Relaxed crystal structures

Li2BaCd2Ge2 (R-3m), relaxed in r2SCAN:
{"group": "R-3m", "cell": {"a": 4.592, "c": 26.287}, "sites": [["Li", "6c", 0, 0, 0.1433], ["Ba", "3a", 0, 0, 0], ["Cd", "6c", 0, 0, 0.4384], ["Ge", "6c", 0, 0, 0.2476]]}

BaCd2Ge2 (I4/mmm), relaxed in r2SCAN:
{"group": "I4/mmm", "cell": {"a": 4.742, "c": 11.177}, "sites": [["Ba", "2a", 0, 0, 0], ["Cd", "4d", 0, 0.5, 0.25], ["Ge", "4e", 0, 0, 0.386]]}

Ba3Cd (Cmcm), relaxed in r2SCAN:
{"group": "Cmcm", "cell": {"a": 4.888, "b": 14.979, "c": 11.477}, "sites": [["Ba", "4c", 0, 0.4331, 0.25], ["Ba", "8f", 0, 0.1434, 0.063], ["Cd", "4c", 0, 0.7524, 0.25]]}

Ba8CdGe3 (Pm), relaxed in r2SCAN:
{"group": "Pm", "cell": {"a": 8.533, "b": 5.46, "c": 10.454, "beta": 89.9}, "sites": [["Ba", "1a", 0.522, 0, 0.692], ["Ba", "1a", 0.0269, 0, 0.8441], ["Ba", "1a", 0.6503, 0, 0.0835], ["Ba", "1a", 0.1614, 0, 0.4355], ["Ge", "1a", 0.2563, 0, 0.1156], ["Cd", "1a", 0.7531, 0, 0.408], ["Ba", "1b", 0.4749, 0.5, 0.3351], ["Ba", "1b", 0.9934, 0.5, 0.1731], ["Ba", "1b", 0.3617, 0.5, 0.9289], ["Ba", "1b", 0.868, 0.5, 0.6108], ["Ge", "1b", 0.7565, 0.5, 0.913], ["Ge", "1b", 0.2624, 0.5, 0.6161]]}

Ba3Cd (P4/mmm), relaxed in r2SCAN:
{"group": "P4/mmm", "cell": {"a": 4.305, "c": 11.292}, "sites": [["Cd", "1a", 0, 0, 0], ["Ba", "2h", 0.5, 0.5, 0.1761], ["Ba", "1b", 0, 0, 0.5]]}
